Relaxed structures from a DFT study of N at the coincidence interface of Cu(111) with Ta-terminated trigonal Ta2N(0001)

They can include metastable forms and reference structures, such as a clean host or a free molecule. Learned potentials proposed many of the starting structures, and made any amorphous part.

A periodic cell (Cu91N19Ta36), relaxed in r2SCAN with the first 31 atoms held:
146
Lattice="8.849 2.1896 0 -6.3207 6.5687 0 0 0 24.4581" pbc="T T T"
N 0.414 4.614 19.546
N 3.371 5.349 19.546
N 1.256 7.543 19.546
N -0.437 1.718 19.59
N 2.528 2.434 19.555
N 5.494 3.158 19.59
N -2.545 3.871 19.59
N -4.647 6.081 19.555
N -1.689 6.802 19.555
Ta 1.271 1.219 20.847
Ta 4.208 1.929 20.847
Ta -2.966 5.6 20.847
Ta 7.206 2.64 20.903
Ta -0.844 3.46 20.903
Ta 2.095 4.14 20.853
Ta 4.999 4.837 20.903
Ta 0.005 6.324 20.853
Ta 2.941 7.042 20.853
Cu 0.53 4.938 23.033
Cu 3.032 5.288 23.033
Cu -3.376 7.295 23.031
Cu 1.479 7.28 23.033
Cu 0.284 0.52 23.115
Cu 1.645 2.766 23.072
Cu 4.096 3.133 23.115
Cu -1.868 5.094 23.115
Cu -4.493 5.151 23.072
Cu -0.961 7.4 23.072
Cu -0.794 2.678 23.284
Cu 6.504 2.988 23.284
Cu 5.651 5.271 23.284
Cu 2.91 2.21 0.713
Cu -0.851 4.355 0.748
Cu 1.69 4.395 0.675
Cu 4.184 4.467 0.745
Cu -4.688 6.61 0.711
Cu -2.172 6.586 0.702
Cu 0.33 6.556 0.67
Cu 2.882 6.652 0.668
Cu 0.418 2.168 0.808
Cu 5.357 2.202 0.796
Cu 7.893 2.205 0.757
Cu -3.403 4.469 0.79
Cu 6.692 4.403 0.874
Cu 1.593 5.893 2.749
Cu -0.919 1.499 2.839
Cu 1.613 1.501 2.815
Cu 4.112 1.492 2.81
Cu -2.199 3.716 2.822
Cu 0.347 3.707 2.792
Cu 2.865 3.699 2.771
Cu 5.378 3.691 2.83
Cu -3.473 5.902 2.803
Cu -0.94 5.889 2.772
Cu 4.111 5.901 2.785
Cu 0.326 8.061 2.808
Cu 2.855 8.077 2.789
Cu -0.978 3 4.843
Cu 1.553 2.996 4.83
Cu 4.084 2.987 4.844
Cu -2.244 5.185 4.846
Cu 0.285 5.194 4.84
Cu 2.812 5.183 4.837
Cu 5.347 5.182 4.85
Cu 0.291 0.786 4.863
Cu 2.816 0.791 4.857
Cu 6.622 2.985 4.874
Cu -4.773 5.164 4.861
Cu -0.966 7.364 4.866
Cu 1.557 7.36 4.883
Cu 0.225 2.289 6.858
Cu 2.78 2.284 6.853
Cu 5.325 2.28 6.907
Cu -3.54 4.457 6.92
Cu -1.03 4.476 6.894
Cu 1.508 4.484 6.885
Cu 4.062 4.487 6.88
Cu 6.576 4.481 6.911
Cu -4.821 6.638 6.894
Cu -2.274 6.639 6.892
Cu 7.829 2.275 6.961
Cu 0.251 6.65 6.975
Cu 2.78 6.652 6.974
Cu 1.423 1.605 8.827
Cu 4.014 1.524 8.864
Cu 0.178 3.789 8.905
Cu 2.812 3.796 8.854
Cu 5.311 3.767 8.947
Cu -3.61 5.923 8.929
Cu -1.086 1.602 8.99
Cu -2.325 3.757 9.026
Cu -1.076 5.897 9.017
Cu 4.04 5.972 9.046
Cu 2.701 8.175 9.043
Cu 1.505 5.935 9.074
Cu 0.182 8.102 9.06
Cu 2.583 0.87 10.761
Cu 4.085 2.938 10.836
Cu 1.495 3.21 10.752
Cu 0.09 1.072 11.058
Cu 6.479 2.966 11.146
Cu -1.059 3.201 11.149
Cu -2.584 5.207 11.132
Cu 2.878 5.299 11.139
Cu -1.215 7.222 11.096
Cu 5.291 5.132 11.165
Cu 0.263 5.247 11.163
Cu -5.023 5.419 11.157
Cu 1.385 7.441 11.219
N 2.603 2.39 12.153
Ta 0.895 2.883 13.287
Ta 3.794 3.629 13.328
Ta -3.33 7.281 13.305
Ta -2.072 2.167 13.377
Ta -1.227 5.1 13.366
Ta 1.694 5.823 13.395
Ta 4.652 6.529 13.373
Ta -0.361 8.024 13.38
Ta 2.548 8.708 13.373
N -0.38 1.698 14.652
N 2.547 2.411 14.71
N 5.473 3.156 14.665
N -2.502 3.878 14.656
N 0.449 4.572 14.664
N 3.39 5.322 14.677
N -4.595 6.083 14.656
N -1.678 6.806 14.663
N 1.283 7.526 14.684
Ta 7.179 2.666 15.938
Ta -0.828 3.393 15.94
Ta 5.078 4.858 15.946
Ta -2.931 5.579 15.938
Ta 0.014 6.314 15.941
Ta 2.966 7.047 15.943
Ta 1.273 1.196 15.957
Ta 4.241 1.935 15.962
Ta 2.119 4.132 15.968
Ta 0.835 2.909 18.3
Ta 3.798 3.639 18.303
Ta 6.74 4.37 18.313
Ta -1.269 5.098 18.293
Ta 1.684 5.835 18.285
Ta 4.637 6.561 18.295
Ta -3.372 7.289 18.291
Ta -0.422 8.024 18.294
Ta 2.523 8.756 18.293

A periodic cell (Cu91N19Ta36), relaxed in r2SCAN with the first 31 atoms held:
146
Lattice="8.849 2.1896 0 -6.3207 6.5687 0 0 0 24.4581" pbc="T T T"
N 0.414 4.614 19.546
N 3.371 5.349 19.546
N 1.256 7.543 19.546
N -0.437 1.718 19.59
N 2.528 2.434 19.555
N 5.494 3.158 19.59
N -2.545 3.871 19.59
N -4.647 6.081 19.555
N -1.689 6.802 19.555
Ta 1.271 1.219 20.847
Ta 4.208 1.929 20.847
Ta -2.966 5.6 20.847
Ta 7.206 2.64 20.903
Ta -0.844 3.46 20.903
Ta 2.095 4.14 20.853
Ta 4.999 4.837 20.903
Ta 0.005 6.324 20.853
Ta 2.941 7.042 20.853
Cu 0.53 4.938 23.033
Cu 3.032 5.288 23.033
Cu -3.376 7.295 23.031
Cu 1.479 7.28 23.033
Cu 0.284 0.52 23.115
Cu 1.645 2.766 23.072
Cu 4.096 3.133 23.115
Cu -1.868 5.094 23.115
Cu -4.493 5.151 23.072
Cu -0.961 7.4 23.072
Cu -0.794 2.678 23.284
Cu 6.504 2.988 23.284
Cu 5.651 5.271 23.284
Cu 2.966 2.179 0.709
Cu 7.943 2.174 0.75
Cu 1.744 4.362 0.67
Cu 4.239 4.437 0.749
Cu 0.384 6.524 0.674
Cu -4.633 6.579 0.709
Cu -2.116 6.558 0.712
Cu 2.937 6.621 0.671
Cu 0.473 2.136 0.797
Cu 5.414 2.171 0.801
Cu -0.797 4.327 0.75
Cu -3.347 4.442 0.799
Cu -2.104 2.189 0.871
Cu -0.822 1.446 2.823
Cu 4.213 1.439 2.813
Cu 1.713 1.451 2.81
Cu 0.448 3.65 2.796
Cu 2.963 3.643 2.777
Cu 5.474 3.638 2.828
Cu -2.099 3.662 2.83
Cu -0.836 5.829 2.784
Cu 1.695 5.83 2.752
Cu 4.207 5.846 2.794
Cu -3.369 5.851 2.812
Cu 0.425 8.001 2.8
Cu 2.954 8.024 2.776
Cu 0.432 0.714 4.843
Cu -0.829 2.917 4.847
Cu 1.702 2.919 4.85
Cu 6.76 2.905 4.847
Cu -4.633 5.091 4.847
Cu 4.23 2.915 4.854
Cu -2.092 5.103 4.859
Cu 0.44 5.106 4.864
Cu 2.955 5.096 4.862
Cu 5.482 5.099 4.852
Cu -3.354 7.288 4.86
Cu -0.822 7.284 4.866
Cu 1.7 7.274 4.857
Cu 0.429 2.185 6.873
Cu 2.994 2.199 6.875
Cu 5.517 2.188 6.9
Cu 8.006 2.165 6.9
Cu -3.368 4.353 6.89
Cu -0.817 4.35 6.921
Cu 4.239 4.384 6.934
Cu 6.75 4.368 6.885
Cu -4.639 6.55 6.865
Cu -2.081 6.536 6.902
Cu 1.709 4.365 6.957
Cu 0.436 6.543 6.968
Cu 2.956 6.548 6.951
Cu 1.751 1.491 8.817
Cu 4.292 1.42 8.879
Cu -0.853 1.472 8.905
Cu -2.144 3.623 8.938
Cu -3.407 5.801 8.869
Cu 0.493 3.594 9.026
Cu 5.519 3.636 8.995
Cu 3.058 3.662 9.006
Cu -0.847 5.718 9.017
Cu 0.404 7.982 9.036
Cu 2.896 8.057 8.965
Cu 1.698 5.811 9.073
Cu 4.218 5.87 9.057
Cu 0.604 1.002 10.829
Cu -3.321 7.272 10.753
Cu -0.972 3.094 10.973
Cu 4.498 2.647 11.095
Cu 6.86 2.875 11.055
Cu 2.095 2.965 11.112
Cu -2.463 4.999 11.068
Cu -4.865 5.338 11.095
Cu -0.929 6.933 11.119
Cu 0.511 4.947 11.188
Cu 5.381 4.98 11.155
Cu 3.018 5.218 11.194
Cu 1.546 7.269 11.177
N -0.499 1.682 12.244
Ta 2.934 0.728 13.258
Ta 8.823 2.194 13.321
Ta 0.767 2.91 13.333
Ta -1.244 5.113 13.342
Ta 5.905 1.485 13.362
Ta 3.744 3.671 13.354
Ta 6.735 4.362 13.384
Ta 1.669 5.838 13.398
Ta 4.625 6.532 13.355
N 2.494 2.425 14.635
N -4.648 6.091 14.632
N -1.71 6.821 14.619
N 5.451 3.178 14.671
N -2.531 3.895 14.665
N 0.408 4.608 14.686
N 3.361 5.357 14.684
N 1.264 7.557 14.678
N -0.428 1.698 14.759
Ta 4.198 1.943 15.92
Ta 2.098 4.137 15.946
Ta -2.957 5.609 15.919
Ta -0.021 6.333 15.94
Ta 2.942 7.06 15.944
Ta 1.27 1.215 15.958
Ta 7.14 2.672 15.975
Ta -0.861 3.425 15.981
Ta 5.039 4.873 15.952
Ta 5.887 1.457 18.292
Ta 8.843 2.19 18.302
Ta 0.835 2.913 18.302
Ta 3.792 3.638 18.293
Ta 6.733 4.375 18.324
Ta -1.278 5.107 18.295
Ta 1.677 5.835 18.283
Ta 4.635 6.565 18.291
Ta -3.375 7.292 18.285

A periodic cell (Cu91N19Ta36), relaxed in r2SCAN with the first 31 atoms held:
146
Lattice="8.849 2.1896 0 -6.3207 6.5687 0 0 0 24.4581" pbc="T T T"
N 0.414 4.614 19.546
N 3.371 5.349 19.546
N 1.256 7.543 19.546
N -0.437 1.718 19.59
N 2.528 2.434 19.555
N 5.494 3.158 19.59
N -2.545 3.871 19.59
N -4.647 6.081 19.555
N -1.689 6.802 19.555
Ta 1.271 1.219 20.847
Ta 4.208 1.929 20.847
Ta -2.966 5.6 20.847
Ta 7.206 2.64 20.903
Ta -0.844 3.46 20.903
Ta 2.095 4.14 20.853
Ta 4.999 4.837 20.903
Ta 0.005 6.324 20.853
Ta 2.941 7.042 20.853
Cu 0.53 4.938 23.033
Cu 3.032 5.288 23.033
Cu -3.376 7.295 23.031
Cu 1.479 7.28 23.033
Cu 0.284 0.52 23.115
Cu 1.645 2.766 23.072
Cu 4.096 3.133 23.115
Cu -1.868 5.094 23.115
Cu -4.493 5.151 23.072
Cu -0.961 7.4 23.072
Cu -0.794 2.678 23.284
Cu 6.504 2.988 23.284
Cu 5.651 5.271 23.284
Cu 2.91 2.157 0.71
Cu 1.686 4.338 0.678
Cu 4.18 4.416 0.748
Cu -2.173 6.533 0.711
Cu 0.325 6.502 0.669
Cu -4.688 6.554 0.715
Cu 2.876 6.597 0.674
Cu 0.415 2.112 0.808
Cu 5.357 2.152 0.793
Cu 7.889 2.152 0.75
Cu -0.858 4.304 0.76
Cu -3.409 4.416 0.804
Cu 6.689 4.355 0.876
Cu -0.927 1.404 2.838
Cu 1.613 1.406 2.816
Cu 4.114 1.396 2.813
Cu -2.207 3.62 2.84
Cu 0.342 3.607 2.808
Cu 2.861 3.598 2.78
Cu 5.371 3.596 2.829
Cu -3.471 5.807 2.818
Cu -0.94 5.79 2.795
Cu 1.586 5.789 2.754
Cu 4.102 5.803 2.791
Cu 0.321 7.962 2.8
Cu 2.85 7.983 2.778
Cu 0.287 0.651 4.849
Cu -4.78 5.026 4.843
Cu 2.804 5.033 4.85
Cu 4.083 2.845 4.861
Cu 6.606 2.843 4.866
Cu -0.986 2.862 4.861
Cu 1.551 2.855 4.853
Cu -2.242 5.045 4.875
Cu 0.285 5.045 4.878
Cu 5.33 5.037 4.858
Cu -3.499 7.225 4.866
Cu -0.968 7.226 4.885
Cu 1.551 7.215 4.86
Cu 0.223 2.109 6.868
Cu 2.79 2.104 6.882
Cu 7.813 2.09 6.909
Cu -3.553 4.266 6.9
Cu -1.024 4.286 6.949
Cu 1.511 4.292 6.942
Cu 4.04 4.289 6.92
Cu 6.546 4.294 6.904
Cu -4.819 6.455 6.866
Cu -2.269 6.462 6.927
Cu 2.77 6.461 6.938
Cu 5.31 2.101 6.951
Cu 0.249 6.472 6.99
Cu 1.463 1.365 8.812
Cu -1.116 1.389 8.914
Cu -3.619 5.663 8.894
Cu 2.686 7.933 8.944
Cu 4.007 1.308 8.952
Cu -2.348 3.524 9.012
Cu 0.225 3.536 8.989
Cu 2.807 3.543 8.954
Cu 5.267 3.539 9.023
Cu 4.004 5.719 9.021
Cu -1.063 5.662 9.067
Cu 1.494 5.736 9.089
Cu 0.158 7.912 9.079
Cu 0.113 0.765 10.813
Cu -3.728 7.059 10.775
Cu 1.636 2.786 10.88
Cu 4.123 2.584 11.091
Cu -1.076 2.969 11.099
Cu -2.624 4.92 11.143
Cu 3.715 7.163 11.05
Cu 6.559 2.888 11.158
Cu 0.306 4.945 11.189
Cu 2.785 4.886 11.174
Cu 5.193 4.921 11.189
Cu -1.224 6.934 11.17
Cu 1.308 7.273 11.191
N 1.343 1.275 12.328
Ta 0.761 3.01 13.295
Ta -3.25 7.272 13.276
Ta 2.523 8.721 13.278
Ta 5.944 1.471 13.369
Ta -2.108 2.21 13.394
Ta 3.812 3.691 13.402
Ta -4.189 4.367 13.382
Ta -1.23 5.139 13.367
Ta 1.689 5.859 13.386
N -0.39 1.704 14.63
N 2.532 2.433 14.609
N -4.615 6.116 14.621
N 5.495 3.155 14.673
N -2.496 3.925 14.677
N 0.439 4.657 14.71
N 3.362 5.383 14.687
N -1.641 6.828 14.703
N 1.277 7.55 14.696
Ta 1.286 1.237 15.903
Ta 4.232 1.961 15.944
Ta 7.183 2.696 15.942
Ta -0.828 3.421 15.947
Ta 5.068 4.879 15.923
Ta -2.939 5.614 15.943
Ta 0.015 6.341 15.948
Ta 2.965 7.075 15.946
Ta 2.125 4.144 15.952
Ta -0.002 0.004 18.293
Ta 5.895 1.466 18.298
Ta 0.837 2.914 18.293
Ta 3.798 3.645 18.295
Ta 6.74 4.378 18.309
Ta -1.272 5.103 18.298
Ta 1.685 5.837 18.291
Ta 4.64 6.562 18.291
Ta -3.373 7.295 18.286

A periodic cell (Cu91N19Ta36), relaxed in r2SCAN with the first 31 atoms held:
146
Lattice="8.849 2.1896 0 -6.3207 6.5687 0 0 0 24.4581" pbc="T T T"
N 0.414 4.614 19.546
N 3.371 5.349 19.546
N 1.256 7.543 19.546
N -0.437 1.718 19.59
N 2.528 2.434 19.555
N 5.494 3.158 19.59
N -2.545 3.871 19.59
N -4.647 6.081 19.555
N -1.689 6.802 19.555
Ta 1.271 1.219 20.847
Ta 4.208 1.929 20.847
Ta -2.966 5.6 20.847
Ta 7.206 2.64 20.903
Ta -0.844 3.46 20.903
Ta 2.095 4.14 20.853
Ta 4.999 4.837 20.903
Ta 0.005 6.324 20.853
Ta 2.941 7.042 20.853
Cu 0.53 4.938 23.033
Cu 3.032 5.288 23.033
Cu -3.376 7.295 23.031
Cu 1.479 7.28 23.033
Cu 0.284 0.52 23.115
Cu 1.645 2.766 23.072
Cu 4.096 3.133 23.115
Cu -1.868 5.094 23.115
Cu -4.493 5.151 23.072
Cu -0.961 7.4 23.072
Cu -0.794 2.678 23.284
Cu 6.504 2.988 23.284
Cu 5.651 5.271 23.284
Cu 2.934 2.187 0.711
Cu 1.714 4.371 0.674
Cu 0.353 6.534 0.673
Cu -4.663 6.587 0.713
Cu -2.146 6.566 0.708
Cu 2.907 6.629 0.671
Cu 0.44 2.143 0.806
Cu 5.382 2.18 0.798
Cu 7.915 2.183 0.754
Cu -0.828 4.334 0.752
Cu -3.378 4.448 0.797
Cu 4.208 4.446 0.75
Cu 6.715 4.383 0.877
Cu 1.638 5.85 2.75
Cu -0.878 1.459 2.842
Cu 1.655 1.463 2.816
Cu 4.155 1.453 2.812
Cu 5.419 3.649 2.834
Cu -2.153 3.676 2.833
Cu 0.391 3.664 2.798
Cu 2.906 3.657 2.777
Cu -0.894 5.847 2.782
Cu -3.425 5.863 2.811
Cu 4.155 5.861 2.795
Cu 0.369 8.02 2.804
Cu 2.9 8.039 2.784
Cu 1.613 2.938 4.849
Cu 2.876 5.122 4.846
Cu 0.353 0.731 4.866
Cu 2.879 0.737 4.862
Cu -0.912 2.939 4.861
Cu 4.143 2.93 4.857
Cu 6.679 2.926 4.875
Cu -4.708 5.113 4.857
Cu -2.174 5.126 4.863
Cu 0.355 5.133 4.85
Cu 5.411 5.118 4.855
Cu -0.905 7.311 4.864
Cu 1.622 7.303 4.866
Cu 0.311 2.208 6.891
Cu 2.86 2.213 6.876
Cu 5.395 2.213 6.923
Cu 7.9 2.197 6.947
Cu -3.456 4.374 6.906
Cu -0.927 4.389 6.918
Cu 1.598 4.404 6.916
Cu 4.141 4.412 6.905
Cu 6.656 4.396 6.924
Cu -4.741 6.571 6.9
Cu -2.191 6.572 6.895
Cu 2.861 6.583 6.949
Cu 0.33 6.584 6.952
Cu 4.111 1.441 8.892
Cu 1.556 1.502 8.866
Cu 2.938 3.698 8.916
Cu -3.507 5.821 8.894
Cu -0.973 1.499 9
Cu -2.222 3.648 9.003
Cu 0.329 3.662 8.977
Cu 5.402 3.671 8.996
Cu -0.983 5.792 8.992
Cu 1.574 5.864 9.022
Cu 4.132 5.901 9.03
Cu 2.778 8.091 9.019
Cu 0.256 8.026 9.062
Cu 2.762 0.709 10.793
Cu 1.791 2.937 10.856
Cu 4.317 2.663 11.005
Cu 2.932 5.245 11.033
Cu 0.333 1.033 11.07
Cu 6.721 2.943 11.148
Cu -0.995 3.072 11.121
Cu -2.543 5.033 11.105
Cu 0.299 5.093 11.08
Cu -4.979 5.321 11.13
Cu -1.117 7.017 11.122
Cu 5.325 5.002 11.161
Cu 1.432 7.351 11.186
N 2.128 4.075 12.406
Ta 0.721 2.929 13.298
Ta 3.888 3.715 13.318
Ta -3.337 7.278 13.292
Ta 5.929 1.482 13.359
Ta -2.089 2.198 13.386
Ta -4.188 4.37 13.38
Ta -1.25 5.134 13.36
Ta 1.652 5.868 13.361
Ta 2.514 8.713 13.361
N 2.536 2.424 14.607
N -4.634 6.099 14.648
N -0.417 1.666 14.684
N 5.503 3.143 14.699
N -2.51 3.896 14.675
N 0.432 4.611 14.669
N 3.365 5.351 14.663
N -1.677 6.833 14.665
N 1.254 7.564 14.707
Ta 1.272 1.213 15.934
Ta 4.215 1.945 15.944
Ta 7.17 2.676 15.95
Ta 2.116 4.118 15.928
Ta 5.06 4.861 15.949
Ta -2.951 5.605 15.917
Ta 2.957 7.049 15.94
Ta -0.841 3.4 15.95
Ta 0.001 6.325 15.951
Ta -0.001 0.001 18.297
Ta 5.893 1.458 18.299
Ta 0.836 2.91 18.294
Ta 3.795 3.641 18.296
Ta 6.736 4.377 18.32
Ta -1.274 5.101 18.293
Ta 1.682 5.835 18.282
Ta 4.637 6.564 18.291
Ta -3.373 7.29 18.285

A periodic cell (Cu90N19Ta36), relaxed in r2SCAN with the first 31 atoms held:
145
Lattice="8.849 2.1896 0 -6.3207 6.5687 0 0 0 24.4581" pbc="T T T"
N 0.414 4.614 19.546
N 3.371 5.349 19.546
N 1.256 7.543 19.546
N -0.437 1.718 19.59
N 2.528 2.434 19.555
N 5.494 3.158 19.59
N -2.545 3.871 19.59
N -4.647 6.081 19.555
N -1.689 6.802 19.555
Ta 1.271 1.219 20.847
Ta 4.208 1.929 20.847
Ta -2.966 5.6 20.847
Ta 7.206 2.64 20.903
Ta -0.844 3.46 20.903
Ta 2.095 4.14 20.853
Ta 4.999 4.837 20.903
Ta 0.005 6.324 20.853
Ta 2.941 7.042 20.853
Cu 0.53 4.938 23.033
Cu 3.032 5.288 23.033
Cu -3.376 7.295 23.031
Cu 1.479 7.28 23.033
Cu 0.284 0.52 23.115
Cu 1.645 2.766 23.072
Cu 4.096 3.133 23.115
Cu -1.868 5.094 23.115
Cu -4.493 5.151 23.072
Cu -0.961 7.4 23.072
Cu -0.794 2.678 23.284
Cu 6.504 2.988 23.284
Cu 5.651 5.271 23.284
Cu 2.892 2.199 0.722
Cu 1.669 4.381 0.688
Cu 0.313 6.543 0.677
Cu -4.703 6.597 0.722
Cu -2.187 6.573 0.711
Cu 2.864 6.638 0.678
Cu 0.401 2.156 0.822
Cu 5.34 2.192 0.799
Cu 7.878 2.193 0.762
Cu -0.872 4.341 0.763
Cu -3.423 4.454 0.804
Cu 4.164 4.455 0.753
Cu 6.674 4.391 0.883
Cu 1.584 1.48 2.837
Cu 4.083 1.472 2.822
Cu -2.233 3.689 2.847
Cu 0.313 3.682 2.82
Cu 2.831 3.677 2.793
Cu 5.343 3.669 2.844
Cu -3.498 5.88 2.824
Cu -0.969 5.862 2.795
Cu 1.559 5.867 2.769
Cu 4.074 5.878 2.802
Cu 0.295 8.039 2.814
Cu 2.825 8.056 2.802
Cu -0.95 1.476 2.856
Cu 0.249 0.758 4.887
Cu 2.781 0.761 4.886
Cu -1.024 2.963 4.879
Cu 1.51 2.965 4.87
Cu 4.036 2.955 4.873
Cu 6.575 2.95 4.885
Cu -4.813 5.135 4.875
Cu -2.282 5.143 4.883
Cu 5.29 5.145 4.877
Cu 0.242 5.154 4.884
Cu 2.761 5.15 4.873
Cu -1.009 7.329 4.881
Cu 1.512 7.329 4.889
Cu 2.726 2.244 6.903
Cu 5.264 2.234 6.926
Cu 0.169 2.253 6.902
Cu 3.977 4.438 6.934
Cu 6.5 4.434 6.93
Cu -4.865 6.596 6.913
Cu -2.317 6.583 6.926
Cu 7.771 2.238 6.97
Cu -3.599 4.411 6.951
Cu -1.071 4.417 6.96
Cu 1.447 4.436 6.959
Cu 0.196 6.613 6.99
Cu 2.723 6.622 6.984
Cu 3.949 1.453 8.898
Cu 1.355 1.554 8.855
Cu -1.162 1.568 8.998
Cu -2.39 3.71 9.047
Cu 2.681 3.713 8.98
Cu 5.218 3.715 8.97
Cu -3.672 5.88 8.971
Cu 0.177 3.696 9.062
Cu -1.103 5.821 9.063
Cu 1.448 5.901 9.082
Cu 3.962 5.917 9.064
Cu 0.113 8.062 9.072
Cu 2.635 8.147 9.052
Cu 2.463 0.879 10.801
Cu 4.006 2.868 10.85
Cu 0.02 1.083 11.051
Cu 6.419 2.938 11.149
Cu 2.8 5.196 11.134
Cu -1.249 7.153 11.129
Cu -1.15 3.19 11.152
Cu 0.311 5.111 11.175
Cu 5.204 5.087 11.178
Cu -2.659 5.18 11.154
Cu -5.1 5.366 11.156
Cu 1.318 7.392 11.219
N 2.582 2.388 12.122
Ta 0.926 2.9 13.184
Ta 3.802 3.622 13.314
Ta -1.211 5.103 13.346
Ta -3.307 7.3 13.3
Ta -2.06 2.166 13.371
Ta 1.706 5.831 13.392
Ta 4.663 6.535 13.373
Ta -0.362 8.032 13.385
Ta 2.556 8.715 13.357
N -0.352 1.718 14.618
N -2.489 3.884 14.645
N 0.461 4.566 14.636
N -4.587 6.095 14.642
N 2.543 2.422 14.692
N 5.481 3.163 14.664
N 3.398 5.322 14.666
N -1.667 6.806 14.662
N 1.292 7.539 14.677
Ta 1.277 1.206 15.942
Ta 7.189 2.673 15.929
Ta -0.819 3.4 15.925
Ta 5.083 4.863 15.936
Ta -2.925 5.584 15.931
Ta 0.024 6.319 15.933
Ta 2.974 7.054 15.934
Ta 4.248 1.941 15.954
Ta 2.125 4.137 15.956
Ta 0.837 2.909 18.297
Ta 3.799 3.64 18.298
Ta 6.741 4.37 18.309
Ta -1.268 5.1 18.291
Ta 1.685 5.837 18.281
Ta 4.638 6.561 18.291
Ta -3.37 7.29 18.286
Ta -0.42 8.026 18.289
Ta 2.525 8.756 18.29

A periodic cell (Cu90N19Ta36), relaxed in r2SCAN with the first 31 atoms held:
145
Lattice="8.849 2.1896 0 -6.3207 6.5687 0 0 0 24.4581" pbc="T T T"
N 0.414 4.614 19.546
N 3.371 5.349 19.546
N 1.256 7.543 19.546
N -0.437 1.718 19.59
N 2.528 2.434 19.555
N 5.494 3.158 19.59
N -2.545 3.871 19.59
N -4.647 6.081 19.555
N -1.689 6.802 19.555
Ta 1.271 1.219 20.847
Ta 4.208 1.929 20.847
Ta -2.966 5.6 20.847
Ta 7.206 2.64 20.903
Ta -0.844 3.46 20.903
Ta 2.095 4.14 20.853
Ta 4.999 4.837 20.903
Ta 0.005 6.324 20.853
Ta 2.941 7.042 20.853
Cu 0.53 4.938 23.033
Cu 3.032 5.288 23.033
Cu -3.376 7.295 23.031
Cu 1.479 7.28 23.033
Cu 0.284 0.52 23.115
Cu 1.645 2.766 23.072
Cu 4.096 3.133 23.115
Cu -1.868 5.094 23.115
Cu -4.493 5.151 23.072
Cu -0.961 7.4 23.072
Cu -0.794 2.678 23.284
Cu 6.504 2.988 23.284
Cu 5.651 5.271 23.284
Cu 2.933 2.252 0.727
Cu 1.714 4.436 0.69
Cu -2.144 6.627 0.718
Cu 0.359 6.597 0.687
Cu -4.661 6.652 0.719
Cu 2.91 6.691 0.677
Cu 0.442 2.215 0.821
Cu 5.383 2.245 0.815
Cu 7.921 2.25 0.77
Cu -0.827 4.396 0.762
Cu -3.376 4.507 0.802
Cu 4.208 4.506 0.763
Cu -2.133 2.255 0.888
Cu 1.661 1.581 2.837
Cu 4.157 1.572 2.833
Cu 0.391 3.779 2.817
Cu 2.909 3.776 2.803
Cu -3.423 5.976 2.828
Cu -0.89 5.96 2.797
Cu 1.645 5.965 2.776
Cu 4.157 5.974 2.824
Cu 0.375 8.138 2.824
Cu 2.909 8.154 2.806
Cu -0.871 1.577 2.864
Cu -2.155 3.785 2.854
Cu 5.423 3.77 2.863
Cu 0.37 0.9 4.895
Cu 2.886 0.904 4.89
Cu -0.912 3.101 4.893
Cu 1.613 3.106 4.874
Cu 4.146 3.101 4.887
Cu 6.694 3.096 4.896
Cu -4.699 5.28 4.903
Cu -2.17 5.285 4.883
Cu 0.363 5.289 4.877
Cu 2.88 5.284 4.904
Cu 5.405 5.288 4.916
Cu -0.895 7.473 4.878
Cu 1.636 7.471 4.89
Cu 0.311 2.427 6.933
Cu 2.847 2.441 6.899
Cu 5.423 2.429 6.915
Cu -2.181 6.785 6.909
Cu -2.198 2.424 6.974
Cu 7.939 2.419 6.968
Cu -3.444 4.622 6.983
Cu -0.924 4.601 6.952
Cu 1.603 4.606 6.988
Cu 4.135 4.616 6.999
Cu -4.722 6.797 6.96
Cu 0.361 6.78 6.958
Cu 2.872 6.798 7.006
Cu 4.106 1.765 8.833
Cu 1.532 1.807 8.934
Cu 6.658 1.701 8.989
Cu -0.965 1.759 9.045
Cu -0.965 6.083 8.981
Cu -3.483 6.207 9.039
Cu -2.204 3.928 9.06
Cu 0.308 3.941 9.054
Cu 2.914 3.933 9.082
Cu 5.394 3.892 9.067
Cu 1.624 6.075 9.114
Cu 4.182 6.173 9.081
Cu 2.828 8.341 9.084
Cu -1.117 7.634 10.837
Cu 2.785 1.624 10.896
Cu 6.73 3.134 11.102
Cu 1.619 3.735 11.147
Cu -2.421 5.433 11.12
Cu 0.373 1.36 11.161
Cu -0.945 3.368 11.217
Cu 5.47 5.26 11.152
Cu 0.131 5.597 11.182
Cu 3.096 5.621 11.176
Cu -4.792 5.78 11.192
Cu 1.53 7.588 11.181
N 4.153 1.908 12.299
Ta 3.865 3.708 13.124
Ta 4.643 6.523 13.343
Ta -3.365 7.112 13.268
Ta -0.35 7.998 13.282
Ta -2.078 2.161 13.388
Ta 0.848 2.855 13.406
Ta -1.238 5.047 13.41
Ta 1.704 5.811 13.366
Ta 2.541 8.695 13.366
N 2.569 2.397 14.579
N 5.454 3.122 14.605
N -1.681 6.8 14.626
N -0.412 1.633 14.679
N -2.545 3.858 14.673
N 0.459 4.592 14.667
N 3.375 5.3 14.654
N -4.646 6.04 14.69
N 1.276 7.505 14.68
Ta 1.268 1.187 15.943
Ta 4.204 1.922 15.888
Ta 7.165 2.644 15.936
Ta -0.833 3.373 15.917
Ta 2.113 4.104 15.937
Ta 5.051 4.83 15.931
Ta -2.95 5.566 15.94
Ta 0 6.296 15.933
Ta 2.95 7.022 15.926
Ta 0.834 2.905 18.289
Ta 3.795 3.635 18.294
Ta 6.739 4.369 18.307
Ta -1.275 5.093 18.29
Ta 1.681 5.826 18.284
Ta 4.636 6.556 18.293
Ta -3.374 7.286 18.284
Ta -0.426 8.021 18.287
Ta 2.524 8.755 18.294
